Relaxed surfaces of BiNb3O16KNa11 (Cm)

Miller indices refer to the conventional cell with roughly a = 9.4 Å, b = 13.1 Å, c = 8.2 Å, beta = 125.9°. A slab's termination, or an adsorbate's site, needn't be the most stable one. Unless it was free, the lattice is the bulk crystal's, which may come from another functional.

A (021) slab (3 Bi, 3 K, 33 Na, 9 Nb and 48 O atoms), relaxed in r2SCAN with the first 32 atoms held:
96
Lattice="9.33 0 0 -0.1559 9.3589 0 0 0 27.6564" pbc="T T F"
O 5.625 3.662 12.444
O 3.7 5.58 12.545
Na 1.27 1.089 12.588
O 3.501 1.518 12.59
O 7.815 5.687 12.631
O 5.764 7.619 12.645
K 5.893 0.861 12.661
Na 8.276 3.392 12.707
O 1.582 3.514 12.657
Na 1.074 5.767 12.708
Na 3.448 8.044 12.703
Na 8.152 8.077 12.656
Nb 3.447 3.372 12.772
Nb 5.948 5.76 12.795
O 8.398 1.047 12.946
O 1.109 8.187 13.059
O 3.614 3.461 14.644
O 5.819 5.654 14.663
O 1.109 6.159 14.945
Nb 1.26 8.016 14.919
Na 3.681 1.078 14.999
Bi 8.282 1.087 15.012
Na 1.27 3.327 14.999
Na 8.189 5.628 14.995
Na 5.81 8.038 15.04
O 8.315 3.164 15.078
Na 5.94 3.353 15.085
Na 3.527 5.757 15.075
O 3.133 8.134 15.055
O 1.157 0.856 15.213
O 6.22 1.011 15.163
O 8.35 8.249 15.195
K 1.161 5.809 7.42
O 1.036 2.957 7.925
O 0.714 8.505 7.931
O 3.055 1.006 8
Na 5.892 1.198 7.987
Na 8.14 3.296 8.01
Na 5.875 5.904 7.989
O 8.12 6.409 7.97
O 6.155 8.357 8.047
O 8.402 0.929 8.081
Na 3.444 3.402 8.055
Na 3.575 8.174 8.056
Nb 1.197 1.115 8.328
O 3.604 5.797 8.279
O 5.814 3.579 8.391
Nb 8.019 8.242 8.371
O 1.189 1.119 10.184
Nb 5.936 3.425 10.248
O 8.087 8.197 10.232
Na 3.552 1.022 10.33
O 5.772 1.568 10.282
Na 1.118 3.498 10.338
Bi 3.437 5.832 10.318
Na 8.279 5.795 10.302
O 7.806 3.523 10.411
O 1.378 5.765 10.419
O 3.486 7.909 10.43
Na 5.746 8.076 10.373
Na 8.179 1.186 10.523
O 3.68 3.64 10.541
Na 1.147 8.085 10.451
O 5.661 5.604 10.561
Na 5.936 5.714 17.116
O 0.963 8.268 17.14
O 8.527 0.834 17.223
Na 3.612 3.332 17.159
O 3.315 0.936 17.312
Na 5.86 0.974 17.347
O 1.271 2.88 17.324
Na 8.313 3.332 17.345
O 8.151 6.123 17.273
Na 3.632 8.019 17.332
O 6.238 8.127 17.33
K 1.205 5.493 17.387
Nb 8.107 7.982 17.43
Nb 1.445 1.012 17.461
O 5.946 3.34 17.546
O 3.728 5.677 17.509
O 1.317 0.919 19.331
O 8.268 8.095 19.298
Nb 5.982 3.279 19.379
Bi 3.707 5.7 19.549
Na 8.31 1.093 19.64
Na 3.664 0.881 19.728
O 5.888 1.432 19.709
O 3.936 3.525 19.726
O 7.821 3.497 19.701
O 3.719 7.76 19.738
Na 1.29 7.941 19.716
Na 5.941 8.181 19.714
Na 1.468 3.267 19.774
O 5.782 5.403 19.83
Na 8.127 5.754 19.754
O 1.715 5.555 19.985

A (010) slab (2 Bi, 2 K, 22 Na, 6 Nb and 32 O atoms), relaxed in r2SCAN:
64
Lattice="8.0466 0 0 -2.7832 7.7402 0 0 0 28.8051" pbc="T T F"
Na 1.844 5.645 7.904
Na 4.563 3.611 7.995
O 0.825 3.799 8.17
O 3.109 2.077 8.257
Nb 1.761 2.724 9.316
O 0.619 1.299 9.52
Na -0.645 4.694 9.616
O 3.333 4.83 9.647
O 0.88 6.563 9.58
Na 4.509 0.998 9.658
Na 4.73 6.977 9.665
O 5.675 3.053 9.764
Na 7.208 1.897 11.133
O 3.173 2.389 11.145
O 0.971 3.872 11.125
O 5.708 5.496 11.144
Bi 2.025 5.856 11.121
K -0.824 7.612 11.069
Nb 4.769 3.852 11.179
O 3.204 7.579 11.155
O 3.259 4.714 12.523
O 5.731 3.064 12.582
O 0.815 1.373 12.74
O 0.846 6.59 12.665
Na 4.756 0.923 12.849
Na -0.718 4.858 12.813
Na 4.629 6.806 12.819
Nb 1.94 2.849 12.859
O 3.186 2.151 14.09
O 0.893 3.816 14.089
Na 2.074 0.021 14.325
Na -0.696 1.98 14.343
Na 4.706 3.891 14.48
Na 1.936 5.85 14.462
O 5.818 6.021 14.716
O 3.525 7.686 14.716
Nb 4.572 6.719 15.946
Na 4.697 0.988 15.992
Na 1.998 2.936 15.986
Na -0.659 4.794 15.956
O 6.261 2.72 16.14
O 3.446 5.243 16.065
O 0.316 6.934 16.223
O 0.627 0.844 16.282
Nb -0.645 7.722 17.626
O 6.386 0.002 17.68
O 3.076 1.626 17.661
Bi -0.606 1.986 17.684
O 0.572 3.709 17.65
K 4.591 3.742 17.736
Na 1.793 5.767 17.672
O -2.242 6.259 17.661
O 0.26 6.923 19.041
Na 2.099 3.107 19.14
Na -0.906 4.868 19.147
Na 4.769 0.824 19.189
O 0.702 0.96 19.158
O 6.295 2.693 19.226
O 3.251 5.169 19.285
Nb 4.392 6.594 19.489
O 5.741 5.947 20.548
O 3.456 7.669 20.635
Na -0.852 7.481 20.81
Na 7.259 1.775 20.901

A (20-1) slab (3 Bi, 3 K, 33 Na, 9 Nb and 48 O atoms), relaxed in r2SCAN with the first 32 atoms held:
96
Lattice="9.33 0 0 -0.1658 9.3286 0 0 0 27.7147" pbc="T T F"
O 5.615 3.649 12.459
O 3.67 5.561 12.507
O 3.604 1.446 12.624
O 1.572 3.434 12.603
O 7.783 5.699 12.624
O 5.759 7.695 12.603
Na 5.93 1.003 12.725
Nb 3.437 3.316 12.744
Na 8.266 3.381 12.725
Na 1.13 5.713 12.72
Nb 5.91 5.834 12.744
Na 3.472 8.097 12.72
Na 1.26 1.088 12.752
Na 8.099 8.05 12.752
O 8.305 1.007 12.914
O 1.084 8.1 13.178
O 3.491 3.468 14.6
O 5.759 5.776 14.6
Bi 8.272 1.039 14.991
Na 3.671 1.052 15
Na 1.26 3.463 15.029
Na 8.177 5.64 15
Nb 1.268 7.92 15.035
Na 5.724 8.007 15.029
O 6.21 0.887 15.066
O 8.388 3.104 15.066
Na 3.509 5.719 15.131
O 1.139 6.051 15.11
O 3.135 8.082 15.11
O 1.147 0.835 15.219
O 8.35 8.167 15.219
K 5.883 3.387 15.256
O 1.002 3.009 7.898
O 6.174 8.274 7.898
O 0.7 8.478 7.926
O 3.004 1.02 7.995
Na 5.919 1.156 7.976
Na 3.399 3.393 7.978
Na 8.113 3.39 7.976
Na 1.107 5.819 7.968
Na 5.832 5.869 7.978
O 8.198 6.307 7.995
Na 3.366 8.119 7.968
O 8.386 0.928 8.066
O 3.488 5.739 8.239
Nb 1.14 1.172 8.302
Nb 8.013 8.168 8.302
O 5.771 3.497 8.451
O 1.145 1.235 10.156
O 7.95 8.162 10.156
Na 3.541 1.047 10.305
Nb 5.926 3.344 10.306
Na 1.042 3.465 10.336
Bi 3.45 5.776 10.288
Na 8.18 5.77 10.305
Na 5.718 8.225 10.336
O 5.804 1.477 10.436
O 7.79 3.5 10.436
O 1.392 5.633 10.395
O 3.557 7.837 10.395
Na 8.154 1.156 10.508
O 3.697 3.577 10.559
O 5.654 5.569 10.559
K 1.081 8.103 10.618
O 8.504 0.811 17.229
Na 3.541 3.319 17.22
Na 5.908 5.729 17.22
O 0.95 8.232 17.176
Na 5.899 0.931 17.346
O 3.275 0.96 17.335
O 1.243 2.934 17.33
Na 8.339 3.414 17.346
O 8.262 6.037 17.335
O 6.253 8.034 17.33
Na 1.24 5.664 17.422
Na 3.523 7.988 17.422
Nb 1.395 1.063 17.452
O 3.618 5.611 17.519
Nb 8.126 7.915 17.452
O 5.967 3.304 17.703
O 1.248 1.004 19.324
O 8.183 8.063 19.324
Nb 6.014 3.258 19.517
Na 8.252 1.059 19.615
Bi 3.639 5.591 19.558
Na 3.613 1.053 19.707
Na 1.182 3.272 19.741
Na 8.175 5.698 19.707
Na 5.914 8.089 19.741
O 5.864 1.405 19.818
O 7.863 3.441 19.818
O 3.917 3.474 19.837
O 5.761 5.35 19.837
O 1.61 5.455 19.843
O 3.739 7.622 19.843
K 1.205 7.982 20.423
